Relaxed surfaces of La2SiO5 (P21/c)

Miller indices refer to the conventional cell with roughly a = 9.3 Å, b = 7.5 Å, c = 7.0 Å, beta = 108.7°. A slab's termination, or an adsorbate's site, needn't be the most stable one. Unless it was free, the lattice is the bulk crystal's, which may come from another functional.

A (10-1) slab with OH added as an adsorbate (1 H, 16 La, 41 O and 8 Si atoms, net moment 1 μB), relaxed in r2SCAN with the first 32 atoms held:
66
Lattice="7.5928 0 0 0 9.6784 0 0 0 27.4513" pbc="T T F"
O 4.467 6.39 6.618
O 0.149 0.141 6.9
O 6.583 2.684 7.053
O 2.033 7.773 7.088
O 2.851 2.721 7.279
La 4.711 4.091 7.54
La 6.461 7.752 7.483
Si 3.3 6.954 7.635
Si 6.932 1.257 7.768
La 2.42 0.389 7.932
La 0.985 3.981 7.958
O 6.725 5.514 8.235
O 5.652 0.486 8.374
O 2.834 5.605 8.475
O 4.157 8 8.586
O 0.502 1.721 8.872
O 7.023 7.893 9.761
O 4.8 4 10.021
O 3.459 1.595 10.075
O 1.842 9.164 10.188
O 0.96 4.194 10.298
La 4.922 9.213 10.573
La 6.638 5.583 10.693
Si 0.563 8.435 10.834
Si 4.353 2.685 10.908
La 2.847 5.567 11.041
La 1.209 1.906 11.198
O 5.612 1.922 11.549
O 4.771 6.876 11.465
O 0.965 7.08 11.662
O 7.319 9.504 11.741
O 3.272 3.306 11.985
O 4.336 9.312 12.946
O 0.274 3.092 13.253
O 6.619 5.501 13.304
O 1.947 0.956 13.393
O 2.812 5.705 13.484
La 6.406 0.988 13.781
La 4.754 7.034 13.925
Si 3.235 0.224 14.015
Si 7.008 4.158 14.164
La 0.942 7.038 14.226
La 2.606 3.438 14.346
O 6.599 8.403 14.682
O 4.108 1.336 14.842
O 5.72 3.405 14.765
O 2.853 8.583 14.91
O 0.517 4.693 15.266
O 7.09 1.233 16.193
O 3.312 4.456 16.384
O 2.14 2.04 16.525
O 4.767 6.788 16.479
O 1.004 7.201 16.539
La 4.976 2.393 16.942
La 6.617 8.471 17.139
Si 0.741 1.524 17.219
Si 4.198 5.483 17.326
La 2.897 8.425 17.401
O 4.726 0.145 17.65
La 0.894 5.16 17.656
O 5.361 4.539 17.934
O 1.002 0.12 17.972
O 0.379 2.825 18.101
O 3.074 6.152 18.326
O 7.064 6.697 18.772
H 6.331 6.177 19.128

A (10-1) slab with OH added as an adsorbate (1 H, 16 La, 41 O and 8 Si atoms, net moment 1 μB), relaxed in HSE06+D4 with the first 32 atoms held:
66
Lattice="7.5928 0 0 0 9.6784 0 0 0 27.4513" pbc="T T F"
O 4.467 6.39 6.618
O 0.149 0.141 6.9
O 6.583 2.684 7.053
O 2.033 7.773 7.088
O 2.851 2.721 7.279
La 4.711 4.091 7.54
La 6.461 7.752 7.483
Si 3.3 6.954 7.635
Si 6.932 1.257 7.768
La 2.42 0.389 7.932
La 0.985 3.981 7.958
O 6.725 5.514 8.235
O 5.652 0.486 8.374
O 2.834 5.605 8.475
O 4.157 8 8.586
O 0.502 1.721 8.872
O 7.023 7.893 9.761
O 4.8 4 10.021
O 3.459 1.595 10.075
O 1.842 9.164 10.188
O 0.96 4.194 10.298
La 4.922 9.213 10.573
La 6.638 5.583 10.693
Si 0.563 8.435 10.834
Si 4.353 2.685 10.908
La 2.847 5.567 11.041
La 1.209 1.906 11.198
O 5.612 1.922 11.549
O 4.771 6.876 11.465
O 0.965 7.08 11.662
O 7.319 9.504 11.741
O 3.272 3.306 11.985
O 4.347 9.307 12.911
O 0.274 3.078 13.22
O 1.959 0.958 13.343
O 6.606 5.483 13.276
O 2.808 5.707 13.445
La 6.39 0.986 13.753
La 4.753 7.037 13.878
Si 3.238 0.222 13.963
Si 7.006 4.141 14.128
La 0.934 7.026 14.183
La 2.587 3.444 14.294
O 6.6 8.402 14.643
O 5.739 3.37 14.733
O 4.109 1.334 14.782
O 2.85 8.576 14.843
O 0.526 4.686 15.21
O 7.06 1.248 16.196
O 3.312 4.434 16.296
O 2.127 1.999 16.435
O 4.781 6.754 16.399
O 1.013 7.184 16.463
La 4.905 2.351 16.86
La 6.614 8.442 17.073
Si 0.758 1.463 17.159
Si 4.207 5.446 17.231
La 2.909 8.39 17.311
O 4.715 0.102 17.562
La 0.936 5.163 17.568
O 5.349 4.485 17.847
O 1.004 0.054 17.888
O 0.612 2.79 18.068
O 3.084 6.13 18.225
O 7.049 6.642 18.663
H 6.318 6.103 18.985

A (10-1) slab (16 La, 40 O and 8 Si atoms), relaxed in HSE06+D4 with the first 32 atoms held:
64
Lattice="7.5928 0 0 0 9.6784 0 0 0 27.4513" pbc="T T F"
O 4.467 6.39 6.618
O 0.149 0.141 6.9
O 6.583 2.684 7.053
O 2.033 7.773 7.088
O 2.851 2.721 7.279
La 4.711 4.091 7.54
La 6.461 7.752 7.483
Si 3.3 6.954 7.635
Si 6.932 1.257 7.768
La 2.42 0.389 7.932
La 0.985 3.981 7.958
O 6.725 5.514 8.235
O 5.652 0.486 8.374
O 2.834 5.605 8.475
O 4.157 8 8.586
O 0.502 1.721 8.872
O 7.023 7.893 9.761
O 4.8 4 10.021
O 3.459 1.595 10.075
O 1.842 9.164 10.188
O 0.96 4.194 10.298
La 4.922 9.213 10.573
La 6.638 5.583 10.693
Si 0.563 8.435 10.834
Si 4.353 2.685 10.908
La 2.847 5.567 11.041
La 1.209 1.906 11.198
O 5.612 1.922 11.549
O 4.771 6.876 11.465
O 0.965 7.08 11.662
O 7.319 9.504 11.741
O 3.272 3.306 11.985
O 4.333 9.28 12.939
O 0.274 3.067 13.178
O 6.619 5.491 13.258
O 1.999 0.992 13.357
O 2.826 5.717 13.449
La 6.373 0.995 13.716
La 4.747 7.022 13.865
Si 3.246 0.226 14.003
Si 7.035 4.139 14.078
La 0.955 6.99 14.221
La 2.665 3.368 14.33
O 6.633 8.381 14.606
O 5.771 3.407 14.736
O 4.135 1.317 14.829
O 2.793 8.585 14.876
O 0.583 4.691 15.129
O 7.08 1.168 16.015
O 3.417 4.577 16.289
O 4.767 6.956 16.415
O 1.926 2.42 16.487
O 0.863 7.053 16.643
La 5.187 2.5 16.949
La 6.612 8.595 16.914
Si 0.661 1.639 17.1
Si 4.281 5.611 17.242
La 2.891 8.478 17.33
La 1.155 4.82 17.383
O 4.743 0.153 17.588
O 1.025 0.21 17.795
O 5.516 4.765 17.801
O 7.448 2.756 17.966
O 3.109 6.185 18.244
